Relaxed structures from a DFT study of Ti on Si's site at the C core of the basal 90° Shockley partial in SiC (P63mc)

They can include metastable forms and reference structures, such as a clean host or a free molecule. Learned potentials proposed many of the starting structures, and made any amorphous part.

The defect in the dipole's cell (C448Si447Ti, charge +2), relaxed in r2SCAN:
896
Lattice="19.5527 -20.1928 -1.5565 17.7566 20.1928 1.5522 0 0 12.3107" pbc="T T T"
C 8.894 -5.509 -0.068
C 17.574 -17.964 -0.012
Si 19.37 -17.338 -0.007
C 19.452 -15.447 -0.009
Si 15.941 -14.791 -0.01
Si 21.243 -14.82 -0.009
C 15.969 -12.905 -0.011
C 21.282 -12.918 -0.011
Si 14.207 -12.273 -0.012
Si 19.512 -12.285 -0.01
Si 24.85 -12.304 -0.017
C 14.205 -10.404 -0.013
C 19.52 -10.395 -0.011
C 24.864 -10.393 -0.012
Si 12.43 -9.792 -0.015
Si 17.743 -9.765 -0.011
Si 23.082 -9.754 -0.011
Si 28.433 -9.761 -0.014
C 12.414 -7.921 -0.021
C 17.722 -7.873 -0.011
C 23.076 -7.842 -0.009
C 28.442 -7.83 -0.008
Si 8.885 -7.356 -0.037
Si 14.174 -7.287 -0.014
Si 19.49 -7.241 -0.009
Si 24.857 -7.202 -0.008
Si 30.235 -7.211 -0.016
C 14.135 -5.414 -0.011
C 19.439 -5.351 -0.008
C 24.831 -5.286 -0.003
C 30.261 -5.289 -0.02
Si 10.654 -4.9 -0.026
Si 5.414 -4.811 -0.023
Si 15.877 -4.751 -0.008
Si 21.201 -4.709 -0.008
Si 32.083 -4.696 -0.011
Si 26.619 -4.629 0.028
C 10.678 -3.075 -0.024
C 5.5 -2.922 -0.02
C 15.779 -2.86 0
C 21.09 -2.811 -0.011
C 32.161 -2.785 -0.016
Si 13.991 -2.261 0.002
Si 3.798 -2.236 0.01
Si 19.266 -2.2 -0.005
Si 24.653 -2.13 0.011
Si 30.377 -2.122 -0.027
C 13.778 -0.371 0.028
C 19.061 -0.314 -0.001
C 36.001 -0.303 -0.002
C 26.569 -2.686 0.082
C 4.066 -0.341 0.072
Si 11.963 0.204 0.063
Si 5.945 0.258 0.105
Si 27.194 0.55 0.338
Ti 9.249 0.235 1.104
C 8.1 -3.02 1.355
Si 25.059 0.539 1.43
C 20.227 -17.978 1.534
Si 22.038 -17.357 1.539
C 22.116 -15.462 1.532
C 16.804 -15.432 1.528
Si 18.585 -14.805 1.529
Si 23.917 -14.844 1.527
C 13.325 -12.884 1.528
C 18.622 -12.911 1.528
C 23.951 -12.933 1.525
Si 16.857 -12.279 1.527
Si 22.177 -12.292 1.528
C 11.549 -10.413 1.525
C 16.86 -10.399 1.527
C 22.19 -10.392 1.528
C 27.539 -10.403 1.525
Si 9.773 -9.808 1.522
Si 15.085 -9.777 1.526
Si 20.408 -9.761 1.529
Si 25.759 -9.754 1.527
C 9.766 -7.946 1.51
C 15.065 -7.896 1.525
C 20.392 -7.861 1.53
C 25.762 -7.83 1.53
Si 11.532 -7.331 1.524
Si 16.825 -7.257 1.528
Si 22.166 -7.227 1.53
Si 27.549 -7.194 1.535
C 6.264 -5.452 1.513
C 11.514 -5.474 1.527
C 16.775 -5.373 1.531
C 22.121 -5.329 1.531
C 27.557 -5.269 1.545
Si 8.041 -4.876 1.452
Si 13.248 -4.797 1.527
Si 18.528 -4.727 1.532
Si 23.892 -4.681 1.533
Si 29.383 -4.665 1.533
C 2.893 -2.866 1.54
C 13.177 -2.913 1.539
C 18.417 -2.833 1.535
C 23.782 -2.782 1.534
C 29.451 -2.761 1.533
Si 6.402 -2.353 1.515
Si 11.403 -2.336 1.522
Si 16.611 -2.219 1.541
Si 21.94 -2.18 1.532
Si 33.115 -2.18 1.529
C 21.704 -0.294 1.529
C 33.345 -0.283 1.51
Si 19.893 0.33 1.539
Si 35.162 0.341 1.53
Si 29.932 0.407 1.513
C 8.899 2.229 1.47
C 19.726 2.221 1.542
Si 5.176 2.807 1.549
Si 10.729 2.77 1.535
Si 16.148 2.82 1.546
Si 21.464 2.871 1.541
Si 31.862 2.902 1.543
C 5.244 4.706 1.54
C 10.682 4.673 1.537
C 16.064 4.71 1.544
C 21.396 4.751 1.545
C 31.92 4.78 1.543
Si 7.051 5.325 1.518
Si 12.465 5.318 1.543
Si 17.833 5.356 1.543
Si 23.143 5.409 1.549
Si 28.426 5.463 1.546
C 7.074 7.242 1.531
C 12.443 7.229 1.543
C 17.797 7.25 1.543
C 23.118 7.283 1.546
C 28.426 7.321 1.541
Si 10.653 7.857 1.541
Si 16.01 7.869 1.544
Si 21.339 7.89 1.544
Si 26.65 7.919 1.546
C 10.658 9.776 1.543
C 16.006 9.765 1.544
C 21.329 9.766 1.542
C 26.644 9.775 1.536
Si 14.229 10.401 1.545
Si 19.557 10.397 1.543
Si 24.867 10.384 1.539
C 24.867 12.249 1.533
C 14.252 12.31 1.547
C 19.573 12.289 1.544
Si 16.042 12.929 1.547
Si 21.349 12.901 1.541
C 16.096 14.826 1.549
C 21.393 14.784 1.542
Si 17.894 15.45 1.549
Si 27.656 -2.112 1.595
C 11.143 -0.48 1.583
C 1.346 -0.314 1.551
C 16.394 -0.333 1.558
Si 3.159 0.309 1.567
Si 14.563 0.28 1.582
C 3.348 2.199 1.553
C 14.377 2.174 1.552
C 30.084 2.29 1.554
C 24.918 2.38 1.551
Si 26.664 3.002 1.594
C 26.665 4.846 1.569
C 18.004 17.349 1.556
Si 16.256 17.992 1.553
C 6.815 -0.509 1.748
C 28.154 -0.245 1.7
C 8.274 -0.577 2.598
Si 8.828 -2.375 2.922
Si 8.884 -7.341 3.043
C 8.882 -5.482 3.019
Si 10.625 -4.843 3.05
Si 24.683 -2.131 3.044
C 30.783 -0.252 3.019
C 24.412 -0.243 3.004
Si 7.922 2.772 3.001
C 17.57 -17.964 3.067
Si 19.367 -17.337 3.07
C 19.449 -15.447 3.068
Si 15.95 -14.779 3.068
Si 21.24 -14.819 3.069
C 15.975 -12.898 3.067
C 21.28 -12.918 3.067
Si 14.209 -12.275 3.068
Si 19.511 -12.285 3.067
Si 24.851 -12.305 3.063
C 14.207 -10.406 3.066
C 19.52 -10.395 3.068
C 24.864 -10.393 3.066
Si 12.433 -9.796 3.063
Si 17.742 -9.766 3.067
Si 23.083 -9.755 3.067
Si 28.433 -9.76 3.067
C 12.42 -7.931 3.058
C 17.721 -7.875 3.067
C 23.076 -7.843 3.069
C 28.442 -7.829 3.074
Si 14.175 -7.287 3.063
Si 19.489 -7.242 3.069
Si 24.858 -7.203 3.069
Si 30.235 -7.211 3.076
C 14.137 -5.413 3.064
C 19.437 -5.352 3.071
C 24.833 -5.288 3.069
C 30.262 -5.289 3.084
Si 5.419 -4.811 3.061
Si 15.876 -4.749 3.07
Si 21.2 -4.71 3.07
Si 32.087 -4.702 3.075
Si 26.621 -4.631 3.073
C 10.587 -2.956 3.06
C 5.513 -2.925 3.063
C 15.774 -2.855 3.077
C 21.086 -2.814 3.071
C 32.176 -2.799 3.079
C 26.574 -2.69 3.072
Si 13.979 -2.253 3.082
Si 3.797 -2.242 3.076
Si 19.265 -2.201 3.074
Si 30.404 -2.128 3.071
C 13.693 -0.369 3.136
C 3.99 -0.343 3.103
C 19.057 -0.315 3.074
C 35.998 -0.302 3.076
Si 0.507 0.324 3.093
Si 5.789 0.26 3.145
Si 17.246 0.311 3.085
Si 22.545 0.365 3.051
Si 32.559 0.372 3.059
C 6.062 2.149 3.074
C 11.65 2.113 3.088
C 17.07 2.203 3.082
C 22.356 2.248 3.08
C 32.704 2.257 3.078
C 27.526 2.373 3.142
Si 13.444 2.777 3.091
Si 18.822 2.845 3.079
Si 24.067 2.937 3.101
Si 34.487 2.876 3.078
Si 29.28 3.003 3.087
C 7.938 4.681 3.052
C 13.372 4.679 3.083
C 18.74 4.73 3.081
C 24.031 4.801 3.098
C 29.298 4.848 3.081
Si 9.752 5.291 3.074
Si 15.152 5.333 3.084
Si 20.496 5.377 3.082
Si 31.071 5.439 3.081
Si 25.78 5.451 3.103
C 9.756 7.217 3.079
C 15.12 7.238 3.083
C 20.462 7.263 3.082
C 25.77 7.311 3.088
Si 7.975 7.869 3.075
Si 13.331 7.86 3.084
Si 18.68 7.88 3.082
Si 23.992 7.907 3.084
Si 29.311 7.921 3.081
C 13.332 9.768 3.084
C 18.672 9.766 3.082
C 23.983 9.77 3.078
Si 11.553 10.418 3.083
Si 16.898 10.399 3.083
Si 22.211 10.393 3.08
C 11.569 12.344 3.086
C 16.92 12.299 3.085
C 22.219 12.273 3.079
Si 13.368 12.948 3.085
Si 18.702 12.919 3.084
Si 23.994 12.871 3.072
C 18.756 14.811 3.086
C 13.411 14.853 3.086
Si 20.544 15.43 3.083
Si 15.224 15.465 3.088
C 15.325 17.368 3.09
Si 18.915 17.981 3.095
Si 11.794 0.203 3.171
Si 27.853 0.573 3.416
Si 8.334 0.224 4.342
C 8.063 -3.017 4.505
Si 29.992 0.543 4.501
C 8.783 2.094 4.518
C 20.225 -17.977 4.609
Si 22.035 -17.355 4.613
C 22.114 -15.461 4.607
C 16.802 -15.434 4.607
Si 18.584 -14.806 4.608
Si 23.915 -14.843 4.602
C 13.322 -12.89 4.606
C 18.621 -12.912 4.607
C 23.95 -12.933 4.601
Si 16.857 -12.279 4.607
Si 22.176 -12.292 4.605
C 11.55 -10.413 4.602
C 16.86 -10.398 4.606
C 22.19 -10.392 4.606
C 27.539 -10.404 4.603
Si 9.773 -9.808 4.597
Si 15.085 -9.775 4.604
Si 20.408 -9.76 4.606
Si 25.76 -9.753 4.605
C 9.767 -7.948 4.582
C 15.064 -7.894 4.604
C 20.394 -7.859 4.607
C 25.761 -7.828 4.609
Si 11.531 -7.327 4.589
Si 16.825 -7.257 4.606
Si 22.169 -7.224 4.608
Si 27.544 -7.185 4.613
C 6.259 -5.461 4.595
C 11.512 -5.466 4.583
C 16.775 -5.372 4.608
C 22.128 -5.324 4.609
C 27.535 -5.245 4.623
Si 8.025 -4.873 4.559
Si 13.252 -4.802 4.603
Si 18.527 -4.728 4.609
Si 23.903 -4.674 4.607
Si 29.339 -4.617 4.61
C 2.896 -2.861 4.616
C 13.187 -2.922 4.613
C 18.416 -2.834 4.612
C 23.816 -2.766 4.6
C 29.335 -2.635 4.606
Si 11.419 -2.372 4.626
Si 6.386 -2.293 4.609
Si 16.612 -2.219 4.615
Si 21.953 -2.178 4.604
Si 33.127 -2.18 4.609
C 1.36 -0.315 4.639
C 16.408 -0.332 4.622
C 21.71 -0.294 4.587
C 33.35 -0.284 4.606
Si 14.591 0.285 4.636
Si 19.893 0.331 4.606
Si 35.161 0.341 4.616
Si 25.114 0.398 4.59
C 3.362 2.193 4.637
C 14.395 2.178 4.623
C 19.723 2.22 4.617
C 24.959 2.287 4.629
C 30.133 2.384 4.621
Si 10.677 2.685 4.605
Si 5.195 2.793 4.636
Si 16.157 2.824 4.621
Si 21.459 2.871 4.617
Si 31.894 2.942 4.619
C 10.65 4.622 4.614
C 5.25 4.697 4.622
C 16.07 4.713 4.621
C 21.393 4.752 4.621
C 26.663 4.834 4.644
C 31.937 4.806 4.619
Si 7.055 5.316 4.604
Si 12.448 5.295 4.619
Si 17.836 5.357 4.62
Si 23.137 5.42 4.626
Si 28.425 5.453 4.629
C 7.075 7.238 4.614
C 12.434 7.217 4.62
C 17.798 7.252 4.621
C 23.115 7.29 4.623
C 28.425 7.315 4.622
Si 10.652 7.857 4.618
Si 16.012 7.87 4.621
Si 21.337 7.893 4.621
Si 26.651 7.918 4.624
C 10.657 9.776 4.621
C 16.007 9.766 4.621
C 21.328 9.768 4.619
C 26.643 9.773 4.614
Si 14.23 10.403 4.622
Si 19.557 10.399 4.621
Si 24.868 10.386 4.616
C 14.252 12.313 4.624
C 19.573 12.289 4.622
C 24.868 12.255 4.61
Si 16.042 12.93 4.624
Si 21.35 12.902 4.619
C 16.096 14.827 4.625
C 21.395 14.785 4.619
Si 17.895 15.451 4.626
C 18.004 17.352 4.631
Si 16.254 17.993 4.63
Si 27.39 -2.083 4.663
C 6.581 -0.391 4.702
Si 3.186 0.302 4.665
Si 26.664 2.983 4.668
C 11.021 -0.541 4.831
C 26.896 -0.237 4.765
C 9.486 -0.557 5.529
Si 8.977 -2.392 5.977
C 17.573 -17.965 6.143
Si 19.37 -17.339 6.148
C 19.451 -15.448 6.147
Si 15.941 -14.791 6.145
Si 21.241 -14.82 6.147
C 15.969 -12.905 6.145
C 21.281 -12.919 6.145
Si 14.207 -12.273 6.144
Si 19.511 -12.286 6.145
Si 24.851 -12.307 6.139
C 14.205 -10.404 6.142
C 19.52 -10.395 6.145
C 24.864 -10.395 6.143
Si 12.43 -9.791 6.14
Si 17.743 -9.765 6.144
Si 23.083 -9.755 6.145
Si 28.434 -9.761 6.142
C 12.414 -7.921 6.135
C 17.722 -7.873 6.144
C 23.076 -7.843 6.147
C 28.443 -7.83 6.147
Si 8.885 -7.356 6.12
Si 14.173 -7.285 6.142
Si 19.49 -7.242 6.146
Si 24.857 -7.202 6.148
Si 30.235 -7.211 6.14
C 8.893 -5.509 6.093
C 14.134 -5.409 6.145
C 19.439 -5.351 6.147
C 30.261 -5.289 6.135
Si 10.648 -4.892 6.135
Si 5.41 -4.811 6.131
Si 15.877 -4.75 6.148
Si 21.202 -4.709 6.147
Si 32.083 -4.696 6.144
C 10.657 -3.062 6.146
C 5.49 -2.925 6.131
C 21.091 -2.811 6.144
C 32.161 -2.785 6.14
Si 19.268 -2.2 6.149
Si 30.377 -2.122 6.128
C 24.27 -0.26 6.108
C 30.643 -0.224 6.084
Si 22.495 0.361 6.136
Si 32.508 0.376 6.129
C 11.686 2.119 6.144
Si 7.947 2.733 6.105
C 7.952 4.654 6.135
C 24.831 -5.286 6.152
Si 26.619 -4.629 6.183
C 15.779 -2.859 6.155
C 26.569 -2.686 6.238
Si 13.992 -2.257 6.157
Si 3.791 -2.236 6.164
Si 24.653 -2.13 6.167
C 13.788 -0.369 6.18
C 4.044 -0.342 6.228
C 19.062 -0.313 6.152
C 36.001 -0.304 6.151
Si 11.991 0.225 6.218
Si 0.5 0.326 6.168
Si 17.242 0.311 6.164
C 6.09 2.148 6.19
C 17.068 2.203 6.162
C 22.349 2.248 6.154
C 32.696 2.256 6.156
C 27.515 2.356 6.218
Si 13.463 2.793 6.154
Si 18.822 2.843 6.159
Si 24.064 2.94 6.151
Si 34.484 2.873 6.159
Si 29.271 2.959 6.175
C 13.38 4.687 6.158
C 18.74 4.729 6.16
C 24.029 4.802 6.159
C 29.293 4.821 6.167
Si 9.756 5.285 6.15
Si 15.157 5.338 6.158
Si 20.497 5.376 6.16
Si 25.78 5.448 6.177
Si 31.065 5.431 6.16
C 9.757 7.214 6.155
C 15.123 7.24 6.159
C 20.463 7.263 6.16
C 25.769 7.309 6.165
Si 7.976 7.869 6.153
Si 13.333 7.859 6.158
Si 18.681 7.88 6.16
Si 23.992 7.907 6.161
Si 29.311 7.923 6.158
C 13.334 9.766 6.159
C 18.672 9.766 6.16
C 23.983 9.77 6.156
Si 11.556 10.413 6.161
Si 16.898 10.399 6.161
Si 22.21 10.392 6.158
C 11.575 12.333 6.164
C 16.919 12.299 6.162
C 22.218 12.271 6.157
Si 13.37 12.945 6.164
Si 18.702 12.92 6.161
Si 23.992 12.867 6.151
C 13.417 14.849 6.167
C 18.756 14.812 6.163
Si 20.544 15.433 6.161
Si 15.227 15.464 6.166
C 15.332 17.365 6.169
Si 18.917 17.981 6.172
Si 5.916 0.251 6.285
Si 27.194 0.55 6.494
Si 9.412 0.204 7.354
C 8.072 -3.03 7.519
Si 8.032 -4.878 7.612
Si 25.059 0.539 7.585
C 8.967 2.099 7.578
C 20.226 -17.979 7.69
Si 22.037 -17.358 7.693
C 22.115 -15.463 7.687
C 16.803 -15.432 7.683
Si 18.585 -14.805 7.684
Si 23.916 -14.845 7.68
C 13.325 -12.885 7.683
C 18.622 -12.912 7.683
C 23.95 -12.934 7.68
Si 16.857 -12.279 7.682
Si 22.176 -12.292 7.683
C 11.55 -10.414 7.68
C 16.86 -10.399 7.682
C 22.19 -10.392 7.684
C 27.54 -10.404 7.68
Si 9.773 -9.808 7.677
Si 15.086 -9.777 7.681
Si 20.408 -9.761 7.684
Si 25.76 -9.754 7.682
C 9.767 -7.948 7.664
C 15.066 -7.896 7.679
C 20.392 -7.861 7.685
C 25.762 -7.83 7.686
Si 11.532 -7.328 7.679
Si 16.826 -7.258 7.683
Si 22.167 -7.227 7.685
Si 27.549 -7.194 7.69
C 6.257 -5.457 7.668
C 11.513 -5.469 7.682
C 16.777 -5.373 7.685
C 22.121 -5.33 7.687
C 27.557 -5.269 7.7
Si 13.245 -4.791 7.683
Si 18.529 -4.727 7.686
Si 23.892 -4.681 7.688
Si 29.383 -4.665 7.688
C 2.887 -2.869 7.695
C 13.173 -2.9 7.695
C 18.42 -2.833 7.689
C 23.782 -2.782 7.689
C 29.451 -2.761 7.688
Si 6.372 -2.36 7.676
Si 11.399 -2.316 7.679
Si 16.615 -2.218 7.694
Si 21.94 -2.18 7.687
Si 33.115 -2.181 7.684
C 11.161 -0.426 7.74
C 1.338 -0.316 7.708
C 16.402 -0.332 7.711
C 21.704 -0.294 7.685
C 33.346 -0.283 7.665
Si 3.148 0.306 7.725
Si 14.578 0.283 7.734
Si 19.893 0.33 7.694
Si 35.163 0.34 7.686
Si 29.932 0.407 7.669
C 3.347 2.197 7.709
C 14.382 2.176 7.706
C 19.726 2.221 7.697
C 30.084 2.289 7.709
C 24.917 2.38 7.707
Si 5.177 2.803 7.705
Si 10.752 2.757 7.676
Si 16.151 2.822 7.702
Si 21.464 2.871 7.696
Si 31.862 2.902 7.698
Si 26.664 3.002 7.749
C 5.244 4.703 7.696
C 10.686 4.661 7.69
C 16.067 4.712 7.699
C 21.395 4.751 7.7
C 26.665 4.846 7.725
C 31.92 4.78 7.698
Si 7.053 5.313 7.671
Si 12.467 5.315 7.697
Si 17.834 5.357 7.698
Si 23.142 5.409 7.705
Si 28.426 5.463 7.702
C 7.075 7.235 7.687
C 12.442 7.227 7.698
C 17.797 7.251 7.698
C 23.118 7.283 7.701
C 28.425 7.321 7.697
Si 10.653 7.854 7.696
Si 16.011 7.87 7.699
Si 21.339 7.89 7.699
Si 26.65 7.919 7.701
C 10.658 9.774 7.699
C 16.007 9.765 7.7
C 21.329 9.766 7.697
C 26.644 9.775 7.692
Si 14.229 10.401 7.7
Si 19.557 10.397 7.698
Si 24.867 10.385 7.694
C 14.252 12.31 7.703
C 19.572 12.288 7.699
C 24.867 12.25 7.688
Si 16.042 12.929 7.702
Si 21.348 12.9 7.696
C 16.096 14.826 7.704
C 21.39 14.783 7.697
Si 17.894 15.45 7.704
C 18.004 17.349 7.709
Si 16.256 17.992 7.707
Si 27.656 -2.112 7.75
C 6.733 -0.521 7.9
C 28.154 -0.245 7.855
C 8.253 -0.525 8.592
Si 8.808 -2.354 9.064
Si 7.938 2.722 9.137
C 17.57 -17.964 9.222
Si 19.366 -17.337 9.226
C 19.449 -15.447 9.224
Si 15.95 -14.779 9.223
Si 21.24 -14.819 9.224
C 15.976 -12.899 9.223
C 21.28 -12.918 9.222
Si 14.209 -12.275 9.223
Si 19.511 -12.285 9.223
Si 24.852 -12.306 9.215
C 14.207 -10.407 9.221
C 19.52 -10.395 9.223
C 24.865 -10.394 9.221
Si 12.433 -9.796 9.218
Si 17.742 -9.766 9.222
Si 23.083 -9.755 9.222
Si 28.433 -9.761 9.221
C 12.421 -7.932 9.212
C 17.721 -7.875 9.222
C 23.076 -7.843 9.224
C 28.442 -7.83 9.23
Si 8.884 -7.345 9.198
Si 14.176 -7.287 9.216
Si 19.489 -7.242 9.224
Si 24.858 -7.203 9.224
Si 30.235 -7.211 9.231
C 8.881 -5.489 9.171
C 14.139 -5.412 9.215
C 19.438 -5.352 9.226
C 24.833 -5.288 9.225
C 30.262 -5.289 9.239
Si 5.41 -4.819 9.217
Si 10.619 -4.837 9.201
Si 15.878 -4.749 9.224
Si 21.2 -4.71 9.226
Si 32.088 -4.702 9.23
Si 26.621 -4.631 9.228
C 5.495 -2.94 9.224
C 10.575 -2.944 9.206
C 15.78 -2.856 9.23
C 21.087 -2.815 9.227
C 32.177 -2.799 9.235
C 26.574 -2.69 9.227
Si 13.99 -2.253 9.235
Si 3.786 -2.247 9.234
Si 19.266 -2.201 9.23
Si 24.683 -2.131 9.2
Si 30.404 -2.128 9.226
C 19.057 -0.316 9.23
C 30.784 -0.252 9.175
C 35.996 -0.302 9.233
C 24.411 -0.243 9.16
Si 17.247 0.311 9.242
Si 22.544 0.365 9.207
Si 32.559 0.372 9.214
C 6.064 2.132 9.227
C 11.662 2.113 9.245
C 17.069 2.203 9.24
C 22.356 2.248 9.236
C 32.704 2.257 9.233
Si 13.45 2.78 9.247
Si 18.821 2.845 9.235
Si 34.487 2.876 9.234
Si 29.28 3.003 9.243
C 7.95 4.646 9.188
C 13.375 4.68 9.238
C 18.74 4.73 9.237
C 29.298 4.847 9.237
Si 9.756 5.28 9.224
Si 15.153 5.334 9.239
Si 20.496 5.377 9.238
Si 31.071 5.439 9.236
C 9.756 7.21 9.233
C 15.121 7.238 9.238
C 20.462 7.263 9.237
C 25.769 7.311 9.243
Si 7.976 7.867 9.227
Si 13.332 7.859 9.239
Si 18.68 7.879 9.237
Si 23.992 7.907 9.239
Si 29.311 7.921 9.236
C 13.332 9.768 9.24
C 18.672 9.766 9.237
C 23.983 9.769 9.233
Si 11.554 10.417 9.238
Si 16.898 10.399 9.238
Si 22.21 10.392 9.235
C 11.569 12.344 9.241
C 16.919 12.298 9.24
C 22.217 12.271 9.234
Si 13.368 12.948 9.24
Si 18.7 12.918 9.239
Si 23.991 12.869 9.227
C 18.754 14.809 9.241
C 13.412 14.853 9.242
Si 20.54 15.428 9.238
Si 15.224 15.465 9.243
C 15.325 17.367 9.245
Si 18.911 17.98 9.25
C 13.718 -0.37 9.286
C 3.97 -0.348 9.267
Si 5.765 0.24 9.297
Si 11.847 0.206 9.324
Si 0.505 0.324 9.251
C 27.526 2.373 9.297
Si 24.067 2.937 9.257
C 24.031 4.801 9.253
Si 25.78 5.451 9.259
Si 27.853 0.573 9.571
Si 8.348 0.199 10.401
C 8.049 -3.032 10.64
C 9.768 -7.949 10.737
Si 11.532 -7.328 10.741
C 6.255 -5.469 10.75
C 11.514 -5.467 10.73
Si 8.019 -4.883 10.705
C 21.71 -0.294 10.743
Si 25.114 0.398 10.746
Si 29.992 0.543 10.656
C 8.789 2.08 10.677
Si 7.057 5.31 10.743
C 20.225 -17.976 10.764
Si 22.035 -17.354 10.768
C 22.115 -15.461 10.761
C 16.802 -15.434 10.762
Si 18.584 -14.806 10.764
Si 23.917 -14.843 10.755
C 13.322 -12.89 10.762
C 18.622 -12.912 10.762
C 23.951 -12.933 10.755
Si 16.857 -12.279 10.762
Si 22.177 -12.292 10.76
C 11.55 -10.413 10.757
C 16.86 -10.398 10.762
C 22.19 -10.392 10.761
C 27.538 -10.405 10.757
Si 9.774 -9.809 10.752
Si 15.085 -9.775 10.759
Si 20.409 -9.76 10.762
Si 25.759 -9.753 10.76
C 15.065 -7.894 10.758
C 20.394 -7.859 10.762
C 25.761 -7.828 10.764
Si 16.825 -7.257 10.761
Si 22.169 -7.224 10.763
Si 27.544 -7.185 10.768
C 16.775 -5.373 10.763
C 22.127 -5.324 10.764
C 27.535 -5.245 10.779
Si 13.256 -4.807 10.755
Si 18.527 -4.728 10.765
Si 23.903 -4.674 10.763
Si 29.339 -4.617 10.765
C 2.893 -2.862 10.778
C 13.201 -2.931 10.761
C 18.417 -2.834 10.768
C 23.816 -2.766 10.756
C 29.335 -2.635 10.761
Si 11.439 -2.383 10.763
Si 6.381 -2.306 10.758
Si 16.614 -2.22 10.771
Si 21.953 -2.178 10.76
Si 33.127 -2.18 10.765
Si 27.39 -2.083 10.818
C 6.606 -0.408 10.837
C 1.357 -0.316 10.799
C 16.409 -0.333 10.78
C 33.35 -0.284 10.762
Si 3.182 0.302 10.823
Si 14.592 0.283 10.796
Si 19.892 0.331 10.762
Si 35.16 0.341 10.773
C 3.362 2.192 10.791
C 14.39 2.177 10.784
C 19.722 2.22 10.773
C 24.959 2.287 10.784
C 30.133 2.384 10.776
Si 10.678 2.681 10.757
Si 5.196 2.789 10.782
Si 16.155 2.823 10.779
Si 21.459 2.87 10.773
Si 31.894 2.942 10.775
Si 26.664 2.983 10.823
C 10.65 4.619 10.77
C 5.251 4.694 10.773
C 16.069 4.712 10.777
C 21.393 4.751 10.776
C 26.663 4.834 10.8
C 31.937 4.806 10.775
Si 12.448 5.294 10.774
Si 17.836 5.357 10.776
Si 23.137 5.42 10.781
Si 28.425 5.453 10.784
C 7.076 7.233 10.76
C 12.434 7.215 10.775
C 17.798 7.251 10.776
C 23.115 7.29 10.778
C 28.426 7.314 10.777
Si 10.651 7.855 10.772
Si 16.011 7.869 10.776
Si 21.337 7.892 10.776
Si 26.651 7.917 10.779
C 10.658 9.775 10.775
C 16.007 9.765 10.777
C 21.327 9.767 10.774
C 26.643 9.772 10.769
Si 14.23 10.403 10.777
Si 19.556 10.397 10.776
Si 24.868 10.385 10.771
C 14.252 12.312 10.779
C 19.571 12.287 10.777
C 24.867 12.252 10.765
Si 16.042 12.929 10.779
Si 21.346 12.898 10.774
C 16.096 14.826 10.781
C 21.388 14.78 10.775
Si 17.894 15.451 10.782
C 18.003 17.351 10.788
Si 16.254 17.993 10.786
C 11.071 -0.554 10.933
C 26.896 -0.237 10.92
C 9.545 -0.642 11.476
Si 9.005 -2.41 12.085
C 30.642 -0.224 12.239
C 24.27 -0.26 12.263
Si 0.5 0.326 12.325
Si 17.239 0.31 12.322
Si 22.495 0.361 12.291
Si 32.508 0.376 12.284
C 11.659 2.108 12.311
C 6.088 2.151 12.341
C 17.067 2.202 12.319
C 22.35 2.248 12.309
C 32.695 2.257 12.311
Si 7.931 2.764 12.259
Si 13.45 2.785 12.315
Si 18.821 2.843 12.315
Si 24.064 2.94 12.306
Si 34.484 2.873 12.314
Si 29.271 2.959 12.331
C 7.946 4.676 12.279
C 13.374 4.682 12.314
C 18.739 4.729 12.315
C 24.029 4.801 12.314
C 29.293 4.821 12.322
Si 9.755 5.291 12.303
Si 15.153 5.334 12.314
Si 20.496 5.376 12.316
Si 25.78 5.448 12.332
Si 31.065 5.43 12.315
C 9.757 7.217 12.31
C 15.121 7.238 12.314
C 20.462 7.262 12.316
C 25.769 7.309 12.32
Si 7.976 7.868 12.304
Si 13.332 7.859 12.313
Si 18.68 7.879 12.316
Si 23.992 7.906 12.317
Si 29.311 7.922 12.314
C 13.333 9.766 12.314
C 18.672 9.766 12.316
C 23.983 9.769 12.311
Si 11.555 10.413 12.315
Si 16.898 10.399 12.316
Si 22.21 10.391 12.313
C 11.575 12.333 12.319
C 16.919 12.299 12.318
C 22.216 12.268 12.312
Si 13.37 12.945 12.32
Si 18.701 12.919 12.317
Si 23.99 12.862 12.306
C 13.417 14.849 12.323
C 18.755 14.811 12.319
Si 20.542 15.431 12.318
Si 15.227 15.464 12.322
C 15.332 17.365 12.325
Si 18.915 17.98 12.331
C 27.515 2.356 12.373
